Relaxed structures: amorphous Zr12Te88 oxide

A learned potential made each cell by melting and quenching, and DFT then relaxed it at 0 K.

A cell of the glass, with its volume free (O66Te29Zr4), relaxed in r2SCAN+rVV10:
99
Lattice="11.5786 0 0 0 11.5786 0 0 0 11.5786" pbc="T T T"
O 10.69 8.105 0.217
Te 3.903 4.053 0.344
O 3.001 8.137 0.342
O 2.785 5.56 0.395
O 7.829 7.818 0.406
Te 6.978 11.568 0.534
Te 9.424 6.353 0.63
O 1.598 10.214 0.752
O 8.301 1.451 0.903
O 5.592 4.594 0.904
Te 1.179 0.437 0.957
Te 0.353 3.925 1.003
Zr 3.741 9.95 1.139
O 11.282 5.66 1.204
O 5.43 8.631 1.158
O 3.117 0.514 1.362
O 9.892 10.248 1.35
Zr 7.271 3.458 1.509
O 5.706 1.764 1.557
O 10.427 3.013 1.606
O 8.342 5.152 1.734
Te 2.305 7.201 1.845
O 3.242 3.332 1.948
O 9.551 7.346 2.331
Te 6.605 7.757 2.261
Te 10.815 8.878 2.267
Te 9.706 1.294 2.578
O 7.573 9.354 2.656
O 4.818 10.902 2.734
O 3.147 8.679 2.83
Te 4.443 1.175 2.911
O 0.934 4.27 3.019
O 3.374 5.944 3.008
O 8.411 2.599 3.111
O 0.484 11.135 3.142
O 6.285 3.783 3.474
O 8.39 0.108 3.575
Te 2.64 4.361 3.807
O 0.828 7.566 4.031
O 5.628 7.979 3.98
O 9.976 9.379 4.051
O 10.707 1.881 4.231
O 5.938 1.11 4.407
Te 8.231 10.024 4.4
O 2.573 0.756 4.619
Te 6.951 2.654 4.811
Te 9.799 5.4 4.832
Te 1.312 11.004 4.824
Te 4.274 9.013 4.861
O 1.812 5.309 5.349
O 3.38 7.451 5.411
Te 1.355 7.118 5.725
O 9.604 3.827 5.811
O 8.453 6.295 5.794
O 0.097 0.239 6.1
Te 10.499 1.848 6.093
O 5.528 3.287 6.084
O 10.942 6.276 6.106
O 8.679 11.43 6.202
O 0.561 2.908 6.327
O 5.492 8.703 6.434
Te 5.767 6.791 6.844
Te 4.331 2.038 6.94
O 3.08 10.002 6.852
O 3.101 3.513 6.991
O 9.382 8.961 6.976
Zr 9.458 7.023 7.646
Te 8.433 10.399 7.766
O 7.262 7.333 7.945
Te 1.423 3.183 7.995
O 2.241 1.488 8.238
O 4.658 6.65 8.261
Te 3.719 9.444 8.487
O 4.998 11.271 8.527
O 5.072 2.367 8.633
O 11.297 6.923 8.578
O 2.206 8.08 8.564
O 8.851 2.866 8.668
O 11.37 1.973 8.838
O 9.015 5.403 8.782
O 9.762 11.048 8.891
Te 0.948 0.051 9.328
Te 7.556 4.349 9.264
O 8.879 8.227 9.611
O 0.092 9.35 9.675
O 2.68 10.603 9.669
Te 0.882 7.664 9.84
Te 4.672 0.771 10.031
Te 7.056 7.842 10.137
Te 9.908 2.357 10.162
O 6.951 5.983 10.371
O 6.503 1.137 10.587
O 10.955 3.871 10.685
O 1.747 1.147 10.756
Zr 9.941 9.852 10.844
O 8.002 10.532 10.888
O 8.08 3.671 10.973
O 11.252 11.516 10.993
O 5.001 10.767 11.259

A cell of the glass, with its volume free (O66Te29Zr4), relaxed in r2SCAN+rVV10:
99
Lattice="11.481 0 0 0 11.481 0 0 0 11.481" pbc="T T T"
O 7.279 3.409 0.045
O 10.202 9.842 0.091
Te 4.512 10.256 0.07
Te 6.71 5.292 0.237
Te 5.982 1.922 0.319
O 4.534 3.14 0.413
O 2.262 4.414 0.46
O 10.81 6.298 0.486
O 6.42 7.484 0.485
O 4.389 0.456 0.885
Te 8.703 10.614 0.912
Te 0.615 9.434 1.213
Te 3.562 5.661 1.347
O 0.749 11.365 1.352
O 5.697 9.853 1.698
O 1.977 6.641 1.835
O 7.32 5.473 1.973
O 8.277 9.072 1.954
O 2.501 9.412 1.971
O 6.537 1.961 2.13
Te 11.068 1.214 2.164
O 9.762 4.242 2.153
O 1.641 2.158 2.314
Te 6.397 8.172 2.256
Te 0.009 5.187 2.405
O 4.372 7.538 2.442
O 9.677 11.299 2.428
O 3.248 4.593 2.972
O 4.158 1.976 3.337
Te 8.327 3.853 3.398
O 10.888 6.685 3.36
Te 2.701 8.13 3.399
Te 2.405 1.12 3.734
Te 5.764 1.063 3.885
O 0.779 9.195 3.861
O 0.111 0.871 3.959
O 9.508 2.565 4.269
O 0.077 4.439 4.282
O 5.653 5.45 4.426
O 3.553 9.65 4.4
O 8.652 5.286 4.598
O 6.175 9.793 4.649
Te 4.093 4.536 4.702
O 6.357 2.503 4.995
O 1.931 2.312 5.118
O 2.99 6.006 5.205
O 4.438 0.423 5.32
Zr 10.471 6.023 5.315
Zr 11.279 2.549 5.408
Te 7.986 10.258 5.373
Te 0.512 9.435 5.693
O 10.54 8.182 5.869
Te 4.58 10.096 5.912
O 6.971 0.21 6.161
O 1.802 8.181 6.21
O 10.238 4.033 6.519
Te 7.166 6.113 6.474
O 7.668 8.78 6.512
O 10.966 1.013 6.662
O 0.417 5.89 6.82
O 9.056 6.48 6.893
O 9.291 10.524 6.922
Te 6.993 2.178 7.037
O 2.894 10.832 7.037
Zr 2.463 6.409 7.137
O 6.977 4.399 7.158
O 3.462 4.437 7.326
O 4.541 6.965 7.269
O 0.995 3.26 7.427
O 5.274 2.138 7.664
Te 2.959 2.715 7.764
Zr 9.351 8.508 7.799
Te 11.199 4.528 8.129
O 11.15 9.682 8.171
Te 10.573 0.088 8.262
O 7.023 6.942 8.308
O 1.043 0.456 8.798
O 7.504 0.871 8.838
O 2.516 7.758 8.803
Te 2.271 10.44 8.816
Te 6.683 10.637 8.846
O 10.268 2.655 8.997
O 1.61 5.434 9.002
Te 5.223 7.046 9.026
O 5.154 8.861 9.289
O 8.199 9.57 9.251
O 10.073 7.355 9.448
O 2.97 3.067 9.628
O 3.625 11.344 9.803
Te 1.62 6.948 10.246
O 8.352 5.654 10.748
O 6.224 10.747 10.725
Te 10.062 2.921 10.855
O 3.328 6.697 11.016
O 1.41 9.289 11.026
O 0.457 2.714 11.234
Te 9.386 7.237 11.193
O 9.63 1.214 11.422
Te 2.492 2.586 11.478
